Relaxed crystal structures

TiFeNi6 (P4/mmm), relaxed in r2SCAN:
{"group": "P4/mmm", "cell": {"a": 5.018, "c": 3.536}, "sites": [["Ti", "1a", 0, 0, 0], ["Fe", "1c", 0.5, 0.5, 0], ["Ni", "2f", 0, 0.5, 0], ["Ni", "4k", 0.2528, 0.2528, 0.5]]}

TiFeNi6 (Fm-3m), relaxed in r2SCAN:
{"group": "Fm-3m", "cell": {"a": 7.094}, "sites": [["Ti", "4a", 0, 0, 0], ["Fe", "4b", 0.5, 0.5, 0.5], ["Ni", "24d", 0, 0.25, 0.25]]}

Fe3Ni2 (P4/mmm), relaxed in r2SCAN:
{"group": "P4/mmm", "cell": {"a": 2.504, "c": 18.058}, "sites": [["Fe", "1a", 0, 0, 0], ["Fe", "1d", 0.5, 0.5, 0.5], ["Fe", "2g", 0, 0, 0.1965], ["Fe", "2g", 0, 0, 0.3924], ["Ni", "2h", 0.5, 0.5, 0.0981], ["Ni", "2h", 0.5, 0.5, 0.2947]]}

FeNi2B (Pnma), relaxed in r2SCAN:
{"group": "Pnma", "cell": {"a": 5.252, "b": 6.623, "c": 4.382}, "sites": [["Fe", "4c", 0.0291, 0.25, 0.1355], ["Ni", "8d", 0.1793, 0.0636, 0.6462], ["B", "4c", 0.3838, 0.25, 0.9155]]}

Fe4Ni15Ge (P4/mmm), relaxed in r2SCAN:
{"group": "P4/mmm", "cell": {"a": 3.521, "c": 17.589}, "sites": [["Fe", "2g", 0, 0, 0.2012], ["Fe", "2g", 0, 0, 0.4002], ["Ni", "1c", 0.5, 0.5, 0], ["Ni", "2e", 0, 0.5, 0.5], ["Ni", "2h", 0.5, 0.5, 0.2007], ["Ni", "2h", 0.5, 0.5, 0.4003], ["Ni", "4i", 0, 0.5, 0.1019], ["Ni", "4i", 0, 0.5, 0.3007], ["Ge", "1a", 0, 0, 0]]}

Fe4Ni5 (I4/mmm), relaxed in r2SCAN:
{"group": "I4/mmm", "cell": {"a": 7.621, "c": 3.467}, "sites": [["Fe", "8i", 0.3248, 0, 0], ["Ni", "2a", 0, 0, 0], ["Ni", "8h", 0.3353, 0.3353, 0]]}

Fe4Ni5 (I4/mmm), relaxed in r2SCAN:
{"group": "I4/mmm", "cell": {"a": 2.508, "c": 31.725}, "sites": [["Ni", "2a", 0, 0, 0], ["Fe", "4e", 0, 0, 0.4442], ["Ni", "4e", 0, 0, 0.1116], ["Fe", "4e", 0, 0, 0.3327], ["Ni", "4e", 0, 0, 0.223]]}

FeNi6Ge (Fm-3m), relaxed in r2SCAN:
{"group": "Fm-3m", "cell": {"a": 7.055}, "sites": [["Ge", "4a", 0, 0, 0], ["Fe", "4b", 0.5, 0.5, 0.5], ["Ni", "24d", 0, 0.25, 0.25]]}
